Relaxed structures from a DFT study of an adlayer of atomic Al on Cu(111)

They can include metastable forms and reference structures, such as a clean host or a free molecule. Learned potentials proposed many of the starting structures, and made any amorphous part.

A slab (Al10Cu64), relaxed in rev-vdW-DF2 with the first 32 atoms held:
74
Lattice="10.2041 0 0 -5.102 8.837 0 0 0 22.5" pbc="T T F"
Cu 1.276 0.736 6
Cu 3.826 0.736 6
Cu 6.378 0.736 6
Cu 8.929 0.736 6
Cu 0 2.946 6
Cu 2.551 2.946 6
Cu 5.102 2.946 6
Cu 7.653 2.946 6
Cu -1.276 5.155 6
Cu 1.275 5.155 6
Cu 3.826 5.155 6
Cu 6.378 5.155 6
Cu -2.551 7.364 6
Cu 0 7.364 6
Cu 2.551 7.364 6
Cu 5.102 7.364 6
Cu 0 0 8.083
Cu 2.551 0 8.083
Cu 5.102 0 8.083
Cu 7.653 0 8.083
Cu -1.276 2.209 8.083
Cu 1.275 2.209 8.083
Cu 3.826 2.209 8.083
Cu 6.378 2.209 8.083
Cu -2.551 4.418 8.083
Cu 0 4.418 8.083
Cu 2.551 4.418 8.083
Cu 5.102 4.418 8.083
Cu -3.827 6.628 8.083
Cu -1.276 6.628 8.083
Cu 1.276 6.628 8.083
Cu 3.826 6.628 8.083
Cu -0.019 1.484 10.148
Cu 1.251 3.7 10.148
Cu 3.799 8.112 10.148
Cu 2.521 1.485 10.153
Cu 5.083 1.49 10.158
Cu 7.624 1.492 10.154
Cu -1.307 3.698 10.154
Cu 3.809 3.699 10.161
Cu 6.354 3.695 10.159
Cu -2.575 5.899 10.158
Cu -0.021 5.908 10.172
Cu 2.526 5.906 10.176
Cu 5.079 5.899 10.161
Cu -3.851 8.121 10.153
Cu -1.299 8.114 10.157
Cu 1.25 8.111 10.172
Cu 3.789 0.755 12.225
Cu 8.893 0.753 12.199
Cu -0.033 2.967 12.199
Cu 2.505 2.971 12.211
Cu -1.274 5.193 12.25
Cu -2.585 7.388 12.225
Cu 5.058 7.392 12.211
Cu 6.344 0.717 12.251
Cu 1.241 0.757 12.296
Cu 5.061 2.961 12.256
Cu 7.627 2.96 12.261
Cu 1.241 5.172 12.272
Cu 3.757 5.196 12.272
Cu 6.345 5.182 12.255
Cu -0.037 7.385 12.28
Cu 2.518 7.386 12.272
Al 7.709 1.288 14.344
Al -1.088 3.725 14.344
Al 5.031 1.272 14.361
Al 1.218 2.426 14.369
Al 3.592 3.696 14.361
Al 6.363 3.69 14.42
Al -2.411 6.052 14.359
Al 4.976 6.088 14.361
Al -2.471 8.789 14.398
Al 4.885 8.779 14.37

A slab (Al12Cu64), relaxed in rev-vdW-DF2 with the first 32 atoms held:
76
Lattice="10.2041 0 0 -5.102 8.837 0 0 0 22.5" pbc="T T F"
Cu 1.276 0.736 6
Cu 3.826 0.736 6
Cu 6.378 0.736 6
Cu 8.929 0.736 6
Cu 0 2.946 6
Cu 2.551 2.946 6
Cu 5.102 2.946 6
Cu 7.653 2.946 6
Cu -1.276 5.155 6
Cu 1.275 5.155 6
Cu 3.826 5.155 6
Cu 6.378 5.155 6
Cu -2.551 7.364 6
Cu 0 7.364 6
Cu 2.551 7.364 6
Cu 5.102 7.364 6
Cu 0 0 8.083
Cu 2.551 0 8.083
Cu 5.102 0 8.083
Cu 7.653 0 8.083
Cu -1.276 2.209 8.083
Cu 1.275 2.209 8.083
Cu 3.826 2.209 8.083
Cu 6.378 2.209 8.083
Cu -2.551 4.418 8.083
Cu 0 4.418 8.083
Cu 2.551 4.418 8.083
Cu 5.102 4.418 8.083
Cu -3.827 6.628 8.083
Cu -1.276 6.628 8.083
Cu 1.276 6.628 8.083
Cu 3.826 6.628 8.083
Cu 5.075 1.497 10.148
Cu -2.586 5.901 10.148
Cu -0.027 1.489 10.186
Cu 2.516 1.488 10.157
Cu 7.634 1.488 10.156
Cu -1.298 3.691 10.156
Cu 1.247 3.694 10.156
Cu 3.801 3.699 10.17
Cu 6.344 3.7 10.171
Cu -0.027 5.912 10.153
Cu 2.533 5.903 10.155
Cu 5.076 5.905 10.17
Cu -3.857 8.123 10.157
Cu -1.302 8.115 10.153
Cu 1.244 8.114 10.152
Cu 3.802 8.12 10.155
Cu 3.801 0.745 12.219
Cu 6.341 0.748 12.208
Cu 2.519 2.962 12.236
Cu 7.623 2.963 12.231
Cu -1.301 5.179 12.207
Cu 1.244 5.182 12.218
Cu -2.573 7.376 12.218
Cu 2.513 7.383 12.217
Cu 5.071 7.383 12.235
Cu 1.257 0.746 12.294
Cu 8.886 0.748 12.289
Cu 5.07 2.95 12.286
Cu -0.028 2.978 12.289
Cu 3.789 5.178 12.291
Cu 6.358 5.177 12.285
Cu -0.031 7.382 12.287
Al 5.081 1.218 14.383
Al 1.355 2.303 14.418
Al 8.781 2.301 14.409
Al 3.694 3.623 14.417
Al 6.465 3.626 14.409
Al -0.033 4.715 14.38
Al -2.335 6.024 14.382
Al 2.301 6.045 14.381
Al 5.096 6.035 14.415
Al -2.348 8.71 14.379
Al 2.271 8.731 14.38
Al 5.051 8.722 14.417

A slab (Al12Cu64), relaxed in rev-vdW-DF2 with the first 32 atoms held:
76
Lattice="10.2041 0 0 -5.102 8.837 0 0 0 22.5" pbc="T T F"
Cu 1.276 0.736 6
Cu 3.826 0.736 6
Cu 6.378 0.736 6
Cu 8.929 0.736 6
Cu 0 2.946 6
Cu 2.551 2.946 6
Cu 5.102 2.946 6
Cu 7.653 2.946 6
Cu -1.276 5.155 6
Cu 1.275 5.155 6
Cu 3.826 5.155 6
Cu 6.378 5.155 6
Cu -2.551 7.364 6
Cu 0 7.364 6
Cu 2.551 7.364 6
Cu 5.102 7.364 6
Cu 0 0 8.083
Cu 2.551 0 8.083
Cu 5.102 0 8.083
Cu 7.653 0 8.083
Cu -1.276 2.209 8.083
Cu 1.275 2.209 8.083
Cu 3.826 2.209 8.083
Cu 6.378 2.209 8.083
Cu -2.551 4.418 8.083
Cu 0 4.418 8.083
Cu 2.551 4.418 8.083
Cu 5.102 4.418 8.083
Cu -3.827 6.628 8.083
Cu -1.276 6.628 8.083
Cu 1.276 6.628 8.083
Cu 3.826 6.628 8.083
Cu -1.311 3.692 10.148
Cu 1.249 8.125 10.148
Cu -0.023 1.481 10.155
Cu 2.522 1.483 10.155
Cu 5.077 1.489 10.169
Cu 7.62 1.491 10.17
Cu 1.248 3.702 10.152
Cu 3.807 3.692 10.154
Cu 6.35 3.695 10.17
Cu -2.582 5.913 10.156
Cu -0.027 5.905 10.152
Cu 2.519 5.903 10.152
Cu 5.077 5.91 10.155
Cu -3.854 8.115 10.185
Cu -1.311 8.115 10.156
Cu 3.808 8.115 10.155
Cu 3.795 0.751 12.234
Cu 8.899 0.751 12.229
Cu -0.028 2.969 12.207
Cu 2.516 2.968 12.216
Cu -1.297 5.168 12.218
Cu 3.788 5.169 12.216
Cu 6.347 5.172 12.235
Cu -0.022 7.374 12.218
Cu 2.516 7.372 12.207
Cu 6.348 0.74 12.285
Cu 1.246 0.766 12.288
Cu 5.062 2.966 12.29
Cu 7.633 2.968 12.285
Cu 1.244 5.171 12.287
Cu -2.568 7.373 12.293
Cu 5.061 7.372 12.288
Al 2.629 0.096 14.416
Al 10.054 0.082 14.409
Al 4.973 1.409 14.414
Al 7.746 1.423 14.41
Al 1.232 2.502 14.379
Al -1.064 3.822 14.382
Al 3.57 3.826 14.381
Al 6.364 3.825 14.415
Al -1.063 6.507 14.379
Al 3.551 6.512 14.379
Al 6.335 6.511 14.417
Al 1.265 7.849 14.382

A slab (Al14Cu64), relaxed in rev-vdW-DF2 with the first 32 atoms held:
78
Lattice="10.2041 0 0 -5.102 8.837 0 0 0 22.5" pbc="T T F"
Cu 1.276 0.736 6
Cu 3.826 0.736 6
Cu 6.378 0.736 6
Cu 8.929 0.736 6
Cu 0 2.946 6
Cu 2.551 2.946 6
Cu 5.102 2.946 6
Cu 7.653 2.946 6
Cu -1.276 5.155 6
Cu 1.275 5.155 6
Cu 3.826 5.155 6
Cu 6.378 5.155 6
Cu -2.551 7.364 6
Cu 0 7.364 6
Cu 2.551 7.364 6
Cu 5.102 7.364 6
Cu 0 0 8.083
Cu 2.551 0 8.083
Cu 5.102 0 8.083
Cu 7.653 0 8.083
Cu -1.276 2.209 8.083
Cu 1.275 2.209 8.083
Cu 3.826 2.209 8.083
Cu 6.378 2.209 8.083
Cu -2.551 4.418 8.083
Cu 0 4.418 8.083
Cu 2.551 4.418 8.083
Cu 5.102 4.418 8.083
Cu -3.827 6.628 8.083
Cu -1.276 6.628 8.083
Cu 1.276 6.628 8.083
Cu 3.826 6.628 8.083
Cu -0.041 1.489 10.139
Cu 2.525 1.488 10.14
Cu 1.241 3.709 10.139
Cu 5.067 1.492 10.169
Cu 7.618 1.493 10.17
Cu -1.316 3.706 10.152
Cu 3.8 3.704 10.156
Cu 6.343 3.699 10.168
Cu -2.583 5.913 10.168
Cu -0.035 5.912 10.17
Cu 2.517 5.911 10.168
Cu 5.068 5.911 10.168
Cu -3.859 8.114 10.156
Cu -1.309 8.123 10.169
Cu 1.241 8.121 10.165
Cu 3.793 8.121 10.168
Cu 1.232 0.775 12.199
Cu -0.035 2.966 12.193
Cu 2.497 2.965 12.2
Cu 3.767 0.773 12.274
Cu 6.332 0.766 12.26
Cu 8.899 0.771 12.27
Cu 5.047 2.969 12.273
Cu 7.619 2.971 12.266
Cu -1.315 5.173 12.266
Cu 1.229 5.164 12.27
Cu 3.775 5.173 12.275
Cu 6.333 5.181 12.264
Cu -2.598 7.403 12.272
Cu -0.049 7.391 12.26
Cu 2.506 7.39 12.264
Cu 5.061 7.4 12.275
Al 1.215 2.245 14.342
Al 7.675 1.512 14.445
Al 3.536 3.543 14.42
Al -1.073 3.568 14.41
Al 6.347 3.687 14.427
Al -2.572 5.921 14.425
Al -0.027 5.86 14.445
Al 5.058 5.915 14.441
Al 1.219 8.134 14.427
Al -3.854 8.423 14.419
Al 5.01 1.5 14.45
Al 2.475 5.853 14.452
Al -1.347 8.175 14.452
Al 3.82 8.181 14.454

A slab (Al14Cu64), relaxed in rev-vdW-DF2 with the first 32 atoms held:
78
Lattice="10.2041 0 0 -5.102 8.837 0 0 0 22.5" pbc="T T F"
Cu 1.276 0.736 6
Cu 3.826 0.736 6
Cu 6.378 0.736 6
Cu 8.929 0.736 6
Cu 0 2.946 6
Cu 2.551 2.946 6
Cu 5.102 2.946 6
Cu 7.653 2.946 6
Cu -1.276 5.155 6
Cu 1.275 5.155 6
Cu 3.826 5.155 6
Cu 6.378 5.155 6
Cu -2.551 7.364 6
Cu 0 7.364 6
Cu 2.551 7.364 6
Cu 5.102 7.364 6
Cu 0 0 8.083
Cu 2.551 0 8.083
Cu 5.102 0 8.083
Cu 7.653 0 8.083
Cu -1.276 2.209 8.083
Cu 1.275 2.209 8.083
Cu 3.826 2.209 8.083
Cu 6.378 2.209 8.083
Cu -2.551 4.418 8.083
Cu 0 4.418 8.083
Cu 2.551 4.418 8.083
Cu 5.102 4.418 8.083
Cu -3.827 6.628 8.083
Cu -1.276 6.628 8.083
Cu 1.276 6.628 8.083
Cu 3.826 6.628 8.083
Cu -2.586 5.912 10.127
Cu -0.032 1.494 10.166
Cu 2.516 1.491 10.165
Cu 5.067 1.493 10.167
Cu 7.621 1.49 10.168
Cu -1.309 3.694 10.153
Cu 1.243 3.701 10.161
Cu 3.793 3.703 10.165
Cu 6.345 3.693 10.155
Cu -0.026 5.915 10.152
Cu 2.517 5.908 10.166
Cu 5.06 5.916 10.155
Cu -3.87 8.124 10.155
Cu -1.302 8.123 10.155
Cu 1.245 8.12 10.168
Cu 3.792 8.12 10.171
Cu -1.331 5.188 12.191
Cu 6.348 5.187 12.2
Cu -2.594 7.373 12.2
Cu 1.234 0.747 12.27
Cu 3.782 0.749 12.276
Cu 6.335 0.762 12.267
Cu 8.889 0.762 12.264
Cu -0.051 2.979 12.263
Cu 2.509 2.97 12.258
Cu 5.069 2.978 12.275
Cu 7.612 2.987 12.273
Cu 1.221 5.183 12.262
Cu 3.796 5.185 12.27
Cu -0.057 7.381 12.272
Cu 2.508 7.386 12.264
Cu 5.074 7.379 12.277
Al -2.577 5.905 14.349
Al 7.621 0.019 14.431
Al 1.21 2.23 14.42
Al 3.784 2.236 14.44
Al 2.496 4.466 14.419
Al -0.292 4.585 14.401
Al 5.308 4.611 14.415
Al -2.609 8.561 14.416
Al 6.366 2.3 14.457
Al 8.866 2.294 14.452
Al 1.165 6.64 14.45
Al 3.832 6.654 14.457
Al -0.08 8.808 14.457
Al 5.086 8.814 14.453

A slab (Al14Cu64), relaxed in rev-vdW-DF2 with the first 32 atoms held:
78
Lattice="10.2041 0 0 -5.102 8.837 0 0 0 22.5" pbc="T T F"
Cu 1.276 0.736 6
Cu 3.826 0.736 6
Cu 6.378 0.736 6
Cu 8.929 0.736 6
Cu 0 2.946 6
Cu 2.551 2.946 6
Cu 5.102 2.946 6
Cu 7.653 2.946 6
Cu -1.276 5.155 6
Cu 1.275 5.155 6
Cu 3.826 5.155 6
Cu 6.378 5.155 6
Cu -2.551 7.364 6
Cu 0 7.364 6
Cu 2.551 7.364 6
Cu 5.102 7.364 6
Cu 0 0 8.083
Cu 2.551 0 8.083
Cu 5.102 0 8.083
Cu 7.653 0 8.083
Cu -1.276 2.209 8.083
Cu 1.275 2.209 8.083
Cu 3.826 2.209 8.083
Cu 6.378 2.209 8.083
Cu -2.551 4.418 8.083
Cu 0 4.418 8.083
Cu 2.551 4.418 8.083
Cu 5.102 4.418 8.083
Cu -3.827 6.628 8.083
Cu -1.276 6.628 8.083
Cu 1.276 6.628 8.083
Cu 3.826 6.628 8.083
Cu -0.035 1.493 10.159
Cu 2.518 1.494 10.167
Cu 5.067 1.491 10.162
Cu 7.617 1.491 10.161
Cu -1.306 3.701 10.153
Cu 1.245 3.702 10.161
Cu 3.789 3.699 10.163
Cu 6.34 3.7 10.154
Cu -2.586 5.907 10.16
Cu -0.033 5.912 10.16
Cu 2.519 5.91 10.165
Cu 5.066 5.908 10.16
Cu -3.86 8.121 10.153
Cu -1.308 8.12 10.151
Cu 1.241 8.118 10.156
Cu 3.789 8.117 10.157
Cu 1.242 0.763 12.246
Cu 6.33 0.76 12.239
Cu 8.887 0.761 12.245
Cu 7.613 2.987 12.242
Cu -1.313 5.183 12.243
Cu 1.246 5.181 12.247
Cu 6.327 5.181 12.246
Cu -2.593 7.403 12.246
Cu -0.041 7.399 12.241
Cu 3.772 0.762 12.252
Cu -0.029 2.98 12.25
Cu 2.511 2.969 12.287
Cu 5.047 2.98 12.251
Cu 3.771 5.18 12.263
Cu 2.507 7.378 12.266
Cu 5.053 7.394 12.251
Al 0.061 1.526 14.391
Al 4.974 1.512 14.383
Al 7.601 1.504 14.37
Al 6.328 3.714 14.445
Al -2.567 5.938 14.394
Al 0.05 5.937 14.38
Al 4.985 5.923 14.408
Al 1.257 8.105 14.438
Al 3.748 8.088 14.433
Al -3.823 8.203 14.445
Al -1.291 3.731 14.454
Al 3.735 3.729 14.489
Al 1.307 3.761 14.463
Al -1.323 8.19 14.467

A slab (Al14Cu64), relaxed in rev-vdW-DF2 with the first 32 atoms held:
78
Lattice="10.2041 0 0 -5.102 8.837 0 0 0 22.5" pbc="T T F"
Cu 1.276 0.736 6
Cu 3.826 0.736 6
Cu 6.378 0.736 6
Cu 8.929 0.736 6
Cu 0 2.946 6
Cu 2.551 2.946 6
Cu 5.102 2.946 6
Cu 7.653 2.946 6
Cu -1.276 5.155 6
Cu 1.275 5.155 6
Cu 3.826 5.155 6
Cu 6.378 5.155 6
Cu -2.551 7.364 6
Cu 0 7.364 6
Cu 2.551 7.364 6
Cu 5.102 7.364 6
Cu 0 0 8.083
Cu 2.551 0 8.083
Cu 5.102 0 8.083
Cu 7.653 0 8.083
Cu -1.276 2.209 8.083
Cu 1.275 2.209 8.083
Cu 3.826 2.209 8.083
Cu 6.378 2.209 8.083
Cu -2.551 4.418 8.083
Cu 0 4.418 8.083
Cu 2.551 4.418 8.083
Cu 5.102 4.418 8.083
Cu -3.827 6.628 8.083
Cu -1.276 6.628 8.083
Cu 1.276 6.628 8.083
Cu 3.826 6.628 8.083
Cu 5.069 5.912 10.149
Cu -1.309 8.124 10.15
Cu -0.036 1.489 10.168
Cu 2.515 1.492 10.16
Cu 5.069 1.496 10.161
Cu 7.617 1.495 10.154
Cu -1.308 3.705 10.155
Cu 1.243 3.702 10.15
Cu 3.795 3.706 10.158
Cu 6.348 3.706 10.158
Cu -2.584 5.917 10.152
Cu -0.032 5.916 10.155
Cu 2.516 5.918 10.168
Cu -3.86 8.124 10.167
Cu 1.241 8.12 10.168
Cu 3.789 8.123 10.165
Cu 3.777 0.756 12.239
Cu 2.502 2.973 12.244
Cu 5.067 2.98 12.246
Cu 7.609 2.963 12.247
Cu -1.314 5.188 12.245
Cu 1.221 5.189 12.245
Cu 6.327 5.186 12.241
Cu -2.597 7.397 12.242
Cu 5.044 7.4 12.247
Cu 8.885 0.747 12.262
Cu 1.214 0.753 12.275
Cu 6.341 0.753 12.253
Cu -0.04 2.964 12.252
Cu 3.779 5.196 12.251
Cu -0.046 7.377 12.251
Cu 2.496 7.387 12.291
Al 2.478 0.036 14.442
Al 1.218 2.186 14.437
Al 3.791 2.229 14.369
Al 8.93 2.169 14.405
Al -0.003 4.521 14.445
Al 7.613 4.475 14.393
Al 2.478 4.55 14.385
Al 6.304 6.744 14.376
Al 0.011 8.793 14.382
Al 6.344 2.229 14.453
Al 5.064 4.48 14.456
Al -1.262 6.679 14.471
Al 3.793 6.744 14.469
Al 2.55 8.83 14.487

A slab (Al16Cu64), relaxed in rev-vdW-DF2 with the first 32 atoms held:
80
Lattice="10.2041 0 0 -5.102 8.837 0 0 0 22.5" pbc="T T F"
Cu 1.276 0.736 6
Cu 3.826 0.736 6
Cu 6.378 0.736 6
Cu 8.929 0.736 6
Cu 0 2.946 6
Cu 2.551 2.946 6
Cu 5.102 2.946 6
Cu 7.653 2.946 6
Cu -1.276 5.155 6
Cu 1.275 5.155 6
Cu 3.826 5.155 6
Cu 6.378 5.155 6
Cu -2.551 7.364 6
Cu 0 7.364 6
Cu 2.551 7.364 6
Cu 5.102 7.364 6
Cu 0 0 8.083
Cu 2.551 0 8.083
Cu 5.102 0 8.083
Cu 7.653 0 8.083
Cu -1.276 2.209 8.083
Cu 1.275 2.209 8.083
Cu 3.826 2.209 8.083
Cu 6.378 2.209 8.083
Cu -2.551 4.418 8.083
Cu 0 4.418 8.083
Cu 2.551 4.418 8.083
Cu 5.102 4.418 8.083
Cu -3.827 6.628 8.083
Cu -1.276 6.628 8.083
Cu 1.276 6.628 8.083
Cu 3.826 6.628 8.083
Cu -0.04 1.496 10.161
Cu 2.511 1.497 10.161
Cu 5.062 1.497 10.161
Cu 7.613 1.497 10.161
Cu -1.316 3.706 10.16
Cu 1.235 3.705 10.16
Cu 3.786 3.706 10.16
Cu 6.338 3.706 10.161
Cu -2.591 5.916 10.16
Cu -0.04 5.915 10.16
Cu 2.51 5.915 10.16
Cu 5.062 5.915 10.16
Cu -3.867 8.125 10.161
Cu -1.316 8.125 10.16
Cu 1.235 8.125 10.16
Cu 3.786 8.125 10.161
Cu 1.219 0.769 12.263
Cu 3.771 0.77 12.263
Cu 6.322 0.77 12.262
Cu 8.873 0.77 12.264
Cu -0.056 2.979 12.262
Cu 2.495 2.979 12.263
Cu 5.047 2.979 12.262
Cu 7.598 2.979 12.262
Cu -1.331 5.188 12.262
Cu 1.22 5.188 12.262
Cu 3.771 5.188 12.262
Cu 6.322 5.188 12.262
Cu -2.607 7.397 12.262
Cu -0.055 7.398 12.261
Cu 2.496 7.397 12.261
Cu 5.046 7.397 12.263
Al -0.055 1.506 14.455
Al 2.496 1.506 14.457
Al 5.046 1.506 14.456
Al 7.597 1.506 14.457
Al -1.331 3.715 14.455
Al 1.22 3.716 14.455
Al 3.771 3.716 14.455
Al 6.322 3.715 14.456
Al -2.607 5.924 14.456
Al -0.056 5.925 14.454
Al 2.496 5.925 14.454
Al 5.047 5.925 14.456
Al -3.882 8.134 14.455
Al -1.331 8.134 14.454
Al 1.22 8.134 14.453
Al 3.771 8.134 14.457

A slab (Al16Cu64), relaxed in rev-vdW-DF2 with the first 32 atoms held:
80
Lattice="10.2041 0 0 -5.102 8.837 0 0 0 22.5" pbc="T T F"
Cu 1.276 0.736 6
Cu 3.826 0.736 6
Cu 6.378 0.736 6
Cu 8.929 0.736 6
Cu 0 2.946 6
Cu 2.551 2.946 6
Cu 5.102 2.946 6
Cu 7.653 2.946 6
Cu -1.276 5.155 6
Cu 1.275 5.155 6
Cu 3.826 5.155 6
Cu 6.378 5.155 6
Cu -2.551 7.364 6
Cu 0 7.364 6
Cu 2.551 7.364 6
Cu 5.102 7.364 6
Cu 0 0 8.083
Cu 2.551 0 8.083
Cu 5.102 0 8.083
Cu 7.653 0 8.083
Cu -1.276 2.209 8.083
Cu 1.275 2.209 8.083
Cu 3.826 2.209 8.083
Cu 6.378 2.209 8.083
Cu -2.551 4.418 8.083
Cu 0 4.418 8.083
Cu 2.551 4.418 8.083
Cu 5.102 4.418 8.083
Cu -3.827 6.628 8.083
Cu -1.276 6.628 8.083
Cu 1.276 6.628 8.083
Cu 3.826 6.628 8.083
Cu -0.042 1.496 10.16
Cu 2.509 1.496 10.159
Cu 5.061 1.497 10.159
Cu 7.612 1.496 10.16
Cu -1.317 3.706 10.159
Cu 1.234 3.706 10.159
Cu 3.785 3.706 10.159
Cu 6.336 3.706 10.16
Cu -2.593 5.915 10.159
Cu -0.042 5.915 10.159
Cu 2.509 5.915 10.159
Cu 5.06 5.915 10.16
Cu -3.869 8.124 10.16
Cu -1.317 8.124 10.159
Cu 1.234 8.124 10.159
Cu 3.785 8.124 10.16
Cu 1.218 0.769 12.26
Cu 3.769 0.769 12.259
Cu 6.32 0.769 12.26
Cu 8.871 0.769 12.261
Cu -0.057 2.979 12.26
Cu 2.494 2.978 12.259
Cu 5.045 2.979 12.26
Cu 7.596 2.978 12.26
Cu -1.333 5.188 12.259
Cu 1.218 5.188 12.259
Cu 3.769 5.188 12.26
Cu 6.32 5.188 12.26
Cu -2.608 7.397 12.259
Cu -0.057 7.397 12.259
Cu 2.494 7.397 12.259
Cu 5.045 7.397 12.261
Al 2.495 0.032 14.453
Al 5.046 0.032 14.453
Al 7.596 0.032 14.454
Al 10.148 0.033 14.455
Al 1.219 2.242 14.454
Al 3.77 2.241 14.453
Al 6.321 2.242 14.454
Al 8.873 2.241 14.454
Al -0.057 4.451 14.453
Al 2.495 4.45 14.453
Al 5.046 4.451 14.454
Al 7.597 4.451 14.454
Al -1.332 6.66 14.453
Al 1.219 6.66 14.453
Al 3.77 6.66 14.454
Al 6.321 6.66 14.453

A slab (Cu64), relaxed in rev-vdW-DF2 with the first 32 atoms held:
64
Lattice="10.2041 0 0 -5.102 8.837 0 0 0 22.5" pbc="T T F"
Cu 1.276 0.736 6
Cu 3.826 0.736 6
Cu 6.378 0.736 6
Cu 8.929 0.736 6
Cu 0 2.946 6
Cu 2.551 2.946 6
Cu 5.102 2.946 6
Cu 7.653 2.946 6
Cu -1.276 5.155 6
Cu 1.275 5.155 6
Cu 3.826 5.155 6
Cu 6.378 5.155 6
Cu -2.551 7.364 6
Cu 0 7.364 6
Cu 2.551 7.364 6
Cu 5.102 7.364 6
Cu 0 0 8.083
Cu 2.551 0 8.083
Cu 5.102 0 8.083
Cu 7.653 0 8.083
Cu -1.276 2.209 8.083
Cu 1.275 2.209 8.083
Cu 3.826 2.209 8.083
Cu 6.378 2.209 8.083
Cu -2.551 4.418 8.083
Cu 0 4.418 8.083
Cu 2.551 4.418 8.083
Cu 5.102 4.418 8.083
Cu -3.827 6.628 8.083
Cu -1.276 6.628 8.083
Cu 1.276 6.628 8.083
Cu 3.826 6.628 8.083
Cu -0.034 1.492 10.15
Cu 2.518 1.492 10.15
Cu 5.069 1.492 10.15
Cu 7.62 1.492 10.15
Cu -1.309 3.701 10.15
Cu 1.242 3.701 10.149
Cu 3.793 3.701 10.15
Cu 6.344 3.702 10.149
Cu -2.584 5.911 10.15
Cu -0.033 5.911 10.15
Cu 2.517 5.911 10.15
Cu 5.069 5.911 10.15
Cu -3.86 8.12 10.15
Cu -1.309 8.12 10.149
Cu 1.242 8.12 10.15
Cu 3.793 8.12 10.15
Cu 1.235 0.759 12.21
Cu 3.786 0.759 12.209
Cu 6.337 0.76 12.21
Cu 8.888 0.76 12.21
Cu -0.041 2.969 12.21
Cu 2.51 2.969 12.209
Cu 5.062 2.969 12.209
Cu 7.613 2.969 12.21
Cu -1.316 5.178 12.21
Cu 1.235 5.178 12.21
Cu 3.786 5.178 12.21
Cu 6.337 5.178 12.21
Cu -2.591 7.387 12.21
Cu -0.04 7.387 12.21
Cu 2.511 7.387 12.21
Cu 5.062 7.387 12.21
